Relaxed structures: Fm-3m HfN(100) on F-43m GaSb(110)

8 cells of HfN(100) on 3 of GaSb(110), with [011] along [001]; the film is strained by +1.5% and −4.3% in the plane and +0.6% along its normal. The learned potential PET-MAD placed the film on the substrate, for up to three pairs of terminations. DFT then relaxed up to 6 Å on each side of the interface, with the rest of the substrate held and the rest of the film rigid, and the same atoms of each slab alone.

The interface (33 Ga, 48 Hf, 48 N and 33 Sb atoms), relaxed in r2SCAN+rVV10:
162
Lattice="0 6.1097 0 -12.9606 0 0 0 0 50.4" pbc="T T F"
Sb -10.806 1.736 7.119
Sb -6.486 1.736 7.119
Sb -2.165 1.736 7.119
Ga -8.648 0.458 7.899
Ga -4.328 0.458 7.899
Ga -0.007 0.458 7.899
Ga -10.796 3.026 9.456
Ga -6.476 3.026 9.456
Ga -2.155 3.026 9.456
Sb -12.958 4.568 9.584
Sb -8.637 4.568 9.584
Sb -4.317 4.568 9.584
Ga -12.958 0.015 11.727
Ga -8.637 0.015 11.727
Ga -4.317 0.015 11.727
Sb -10.797 1.552 11.691
Sb -6.477 1.552 11.691
Sb -2.157 1.552 11.691
Ga -10.8 3.055 13.873
Ga -6.48 3.055 13.873
Ga -2.16 3.055 13.873
Sb -8.64 4.582 13.873
Sb -4.32 4.582 13.873
Sb 0 4.582 13.873
Ga -8.64 0 16.033
Ga -4.32 0 16.033
Ga 0 0 16.033
Sb -10.8 1.527 16.033
Sb -6.48 1.527 16.033
Sb -2.16 1.527 16.033
Ga -10.8 3.055 18.193
Ga -6.48 3.055 18.193
Ga -2.16 3.055 18.193
Sb -8.64 4.582 18.193
Sb -4.32 4.582 18.193
Sb 0 4.582 18.193
Ga -8.64 0 20.353
Ga -4.32 0 20.353
Ga 0 0 20.353
Sb -10.8 1.527 20.353
Sb -6.48 1.527 20.353
Sb -2.16 1.527 20.353
Ga -10.8 3.055 22.513
Ga -6.48 3.055 22.513
Ga -2.16 3.055 22.513
Sb -8.64 4.582 22.513
Sb -4.32 4.582 22.513
Sb 0 4.582 22.513
Ga -12.959 0.015 24.666
Sb -10.801 1.53 24.671
Sb -6.478 1.523 24.666
Sb -2.156 1.53 24.672
Ga -8.632 6.109 24.674
Ga -4.325 6.108 24.675
Ga -6.477 3.016 26.845
Ga -10.802 3.108 26.793
Ga -2.155 3.106 26.795
Sb -8.632 4.571 26.821
Sb -4.324 4.571 26.821
Sb -12.958 4.643 26.858
Sb -6.477 1.371 28.988
Sb -10.781 1.648 28.978
Sb -2.172 1.644 28.98
Ga -8.681 5.848 29.136
Ga -4.275 5.845 29.137
Ga -12.955 6.062 29.103
Hf -12.951 2.06 31.281
Hf -9.675 5.224 31.748
Hf -3.267 5.225 31.747
Hf -6.47 5.279 31.67
Hf -9.754 2.166 31.777
Hf -6.471 2.199 31.812
Hf -3.187 2.167 31.779
Hf -12.951 5.177 31.836
N -11.365 3.678 31.866
N -8.091 3.693 31.88
N -4.85 3.693 31.881
N -1.576 3.678 31.866
N -11.351 0.635 31.957
N -1.59 0.635 31.957
N -8.104 0.671 31.964
N -4.837 0.672 31.964
N -6.47 5.231 33.934
N -9.717 2.175 34.011
N -6.47 2.177 34.047
N -3.224 2.175 34.012
N -12.951 5.219 34.046
N -9.721 5.223 33.986
N -3.22 5.223 33.985
Hf -11.344 0.647 34.132
Hf -8.098 0.641 34.139
Hf -4.843 0.641 34.14
Hf -1.597 0.647 34.132
N -12.951 2.167 34.063
Hf -11.346 3.687 34.136
Hf -8.094 3.71 34.14
Hf -4.847 3.71 34.14
Hf -1.595 3.687 34.136
Hf -9.714 2.174 36.336
Hf -6.47 2.175 36.34
Hf -3.227 2.173 36.336
Hf -12.951 5.224 36.345
Hf -9.707 5.225 36.334
Hf -6.47 5.225 36.332
Hf -3.234 5.225 36.334
N -11.335 0.648 36.433
N -8.088 0.647 36.442
N -4.853 0.647 36.442
N -1.605 0.649 36.434
Hf -12.951 2.173 36.381
N -11.332 3.694 36.43
N -8.09 3.697 36.437
N -4.851 3.697 36.437
N -1.608 3.694 36.43
Hf -11.331 0.644 38.654
Hf -8.091 0.644 38.654
Hf -4.85 0.644 38.654
Hf -1.61 0.644 38.654
N -12.951 2.172 38.654
N -9.711 2.172 38.654
N -6.47 2.172 38.654
N -3.23 2.172 38.654
Hf -11.331 3.699 38.654
Hf -8.091 3.699 38.654
Hf -4.85 3.699 38.654
Hf -1.61 3.699 38.654
N -12.951 5.227 38.654
N -9.711 5.227 38.654
N -6.47 5.227 38.654
N -3.23 5.227 38.654
N -11.328 0.643 40.93
N -8.088 0.643 40.93
N -4.847 0.643 40.93
N -1.607 0.643 40.93
Hf -12.95 2.171 40.912
Hf -9.71 2.171 40.912
Hf -6.47 2.171 40.912
Hf -3.23 2.171 40.912
N -11.328 3.698 40.93
N -8.088 3.698 40.93
N -4.847 3.698 40.93
N -1.607 3.698 40.93
Hf -12.95 5.225 40.912
Hf -9.71 5.225 40.912
Hf -6.47 5.225 40.912
Hf -3.23 5.225 40.912
Hf -11.327 0.644 43.082
Hf -8.086 0.644 43.082
Hf -4.846 0.644 43.082
Hf -1.606 0.644 43.082
Hf -11.327 3.699 43.082
Hf -8.086 3.699 43.082
Hf -4.846 3.699 43.082
Hf -1.606 3.699 43.082
N -12.945 2.172 43.293
N -9.705 2.172 43.293
N -6.465 2.172 43.293
N -3.224 2.172 43.293
N -12.945 5.227 43.293
N -9.705 5.227 43.293
N -6.465 5.227 43.293
N -3.224 5.227 43.293

The strained slab of Fm-3m HfN(100) alone (48 Hf and 48 N atoms), relaxed in r2SCAN+rVV10:
96
Lattice="0 6.1097 0 -12.9606 0 0 0 0 25.6" pbc="T T F"
N -11.331 0.644 7.07
N -8.09 0.644 7.07
N -4.85 0.644 7.07
N -1.61 0.644 7.07
N -11.331 3.699 7.07
N -8.09 3.699 7.07
N -4.85 3.699 7.07
N -1.61 3.699 7.07
Hf -12.951 2.171 7.255
Hf -9.71 2.171 7.255
Hf -6.47 2.171 7.255
Hf -3.23 2.171 7.255
Hf -12.951 5.226 7.255
Hf -9.71 5.226 7.255
Hf -6.47 5.226 7.255
Hf -3.23 5.226 7.255
N -12.951 2.171 9.359
N -9.71 2.171 9.359
N -6.47 2.171 9.359
N -3.23 2.171 9.359
N -12.951 5.226 9.359
N -9.711 5.226 9.359
N -6.47 5.226 9.359
N -3.23 5.226 9.359
Hf -11.331 0.644 9.456
Hf -8.09 0.644 9.456
Hf -4.85 0.644 9.456
Hf -1.61 0.644 9.456
Hf -11.331 3.699 9.456
Hf -8.091 3.699 9.456
Hf -4.85 3.699 9.456
Hf -1.61 3.699 9.456
Hf -12.951 2.171 11.613
Hf -9.71 2.172 11.613
Hf -6.47 2.171 11.613
Hf -3.23 2.171 11.613
Hf -12.951 5.226 11.613
Hf -9.711 5.226 11.613
Hf -6.47 5.226 11.613
Hf -3.23 5.226 11.613
N -11.331 0.644 11.729
N -8.091 0.644 11.729
N -4.85 0.644 11.729
N -1.61 0.644 11.729
N -11.331 3.699 11.729
N -8.091 3.699 11.729
N -4.85 3.699 11.729
N -1.61 3.699 11.729
Hf -11.331 0.644 13.928
Hf -8.09 0.644 13.928
Hf -4.85 0.644 13.928
Hf -1.61 0.644 13.928
N -12.951 2.171 13.928
N -9.71 2.171 13.928
N -6.47 2.171 13.928
N -3.23 2.171 13.928
Hf -11.331 3.699 13.928
Hf -8.09 3.699 13.928
Hf -4.85 3.699 13.928
Hf -1.61 3.699 13.928
N -12.951 5.226 13.928
N -9.71 5.226 13.928
N -6.47 5.226 13.928
N -3.23 5.226 13.928
N -11.328 0.643 16.204
N -8.088 0.643 16.204
N -4.847 0.643 16.204
N -1.607 0.643 16.204
Hf -12.95 2.17 16.186
Hf -9.71 2.17 16.186
Hf -6.47 2.17 16.186
Hf -3.23 2.17 16.186
N -11.328 3.698 16.204
N -8.088 3.698 16.204
N -4.847 3.698 16.204
N -1.607 3.698 16.204
Hf -12.95 5.225 16.186
Hf -9.71 5.225 16.186
Hf -6.47 5.225 16.186
Hf -3.23 5.225 16.186
Hf -11.327 0.644 18.356
Hf -8.086 0.644 18.356
Hf -4.846 0.644 18.356
Hf -1.606 0.644 18.356
Hf -11.327 3.699 18.356
Hf -8.086 3.699 18.356
Hf -4.846 3.699 18.356
Hf -1.606 3.699 18.356
N -12.945 2.172 18.567
N -9.705 2.172 18.567
N -6.465 2.172 18.567
N -3.224 2.172 18.567
N -12.945 5.227 18.567
N -9.705 5.227 18.567
N -6.465 5.227 18.567
N -3.224 5.227 18.567
